Relaxed structures: Sr2AlNbO6

In Sr2AlNbO6, one Nb atom in 4 was replaced by Ru, Re or Ir. All runs used one cell of 40 atoms, in which the atoms and the lattice relaxed.

Ru substituting for Nb in Sr2AlNbO6 (Fm-3m), 1 in 4, spin-polarized, relaxed in r2SCAN (VASP):
{"group": "Pm-3m", "cell": {"a": 7.769}, "sites": [["Al", "1a", 0, 0, 0], ["Al", "3c", 0, 0.5, 0.5], ["Nb", "3d", 0, 0, 0.5], ["O", "6e", 0, 0, 0.2459], ["O", "6f", 0.2486, 0.5, 0.5], ["O", "12h", 0, 0.2556, 0.5], ["Ru", "1b", 0.5, 0.5, 0.5], ["Sr", "8g", 0.2523, 0.2523, 0.2523]]}

Ru substituting for Nb in Sr2AlNbO6 (Fm-3m), 1 in 4, spin-polarized, relaxed in PBEsol (Quantum ESPRESSO):
{"group": "Pm-3m", "cell": {"a": 7.746}, "sites": [["Al", "1a", 0, 0, 0], ["Al", "3c", 0, 0.5, 0.5], ["Nb", "3d", 0, 0, 0.5], ["O", "6e", 0, 0, 0.246], ["O", "6f", 0.249, 0.5, 0.5], ["O", "12h", 0, 0.2554, 0.5], ["Ru", "1b", 0.5, 0.5, 0.5], ["Sr", "8g", 0.2525, 0.2525, 0.2525]]}

Re substituting for Nb in Sr2AlNbO6 (Fm-3m), 1 in 4, spin-polarized, relaxed in r2SCAN (VASP):
{"group": "Pm-3m", "cell": {"a": 7.779}, "sites": [["Al", "1a", 0, 0, 0], ["Al", "3c", 0, 0.5, 0.5], ["Nb", "3d", 0, 0, 0.5], ["O", "6e", 0, 0, 0.2456], ["O", "6f", 0.2464, 0.5, 0.5], ["O", "12h", 0, 0.2552, 0.5], ["Re", "1b", 0.5, 0.5, 0.5], ["Sr", "8g", 0.2511, 0.2511, 0.2511]]}

Re substituting for Nb in Sr2AlNbO6 (Fm-3m), 1 in 4, spin-polarized, relaxed in PBEsol (Quantum ESPRESSO):
{"group": "Pm-3m", "cell": {"a": 7.754}, "sites": [["Al", "1a", 0, 0, 0], ["Al", "3c", 0, 0.5, 0.5], ["Nb", "3d", 0, 0, 0.5], ["O", "6e", 0, 0, 0.2458], ["O", "6f", 0.2476, 0.5, 0.5], ["O", "12h", 0, 0.2551, 0.5], ["Re", "1b", 0.5, 0.5, 0.5], ["Sr", "8g", 0.2511, 0.2511, 0.2511]]}

Ir substituting for Nb in Sr2AlNbO6 (Fm-3m), 1 in 4, spin-polarized, relaxed in r2SCAN (VASP):
{"group": "Pm-3m", "cell": {"a": 7.776}, "sites": [["Al", "1a", 0, 0, 0], ["Al", "3c", 0, 0.5, 0.5], ["Ir", "1b", 0.5, 0.5, 0.5], ["Nb", "3d", 0, 0, 0.5], ["O", "6e", 0, 0, 0.2458], ["O", "6f", 0.2464, 0.5, 0.5], ["O", "12h", 0, 0.2555, 0.5], ["Sr", "8g", 0.2521, 0.2521, 0.2521]]}

Ir substituting for Nb in Sr2AlNbO6 (Fm-3m), 1 in 4, spin-polarized, relaxed in PBEsol (Quantum ESPRESSO):
{"group": "Pm-3m", "cell": {"a": 7.751}, "sites": [["Al", "1a", 0, 0, 0], ["Al", "3c", 0, 0.5, 0.5], ["Ir", "1b", 0.5, 0.5, 0.5], ["Nb", "3d", 0, 0, 0.5], ["O", "6e", 0, 0, 0.246], ["O", "6f", 0.2474, 0.5, 0.5], ["O", "12h", 0, 0.2554, 0.5], ["Sr", "8g", 0.2521, 0.2521, 0.2521]]}
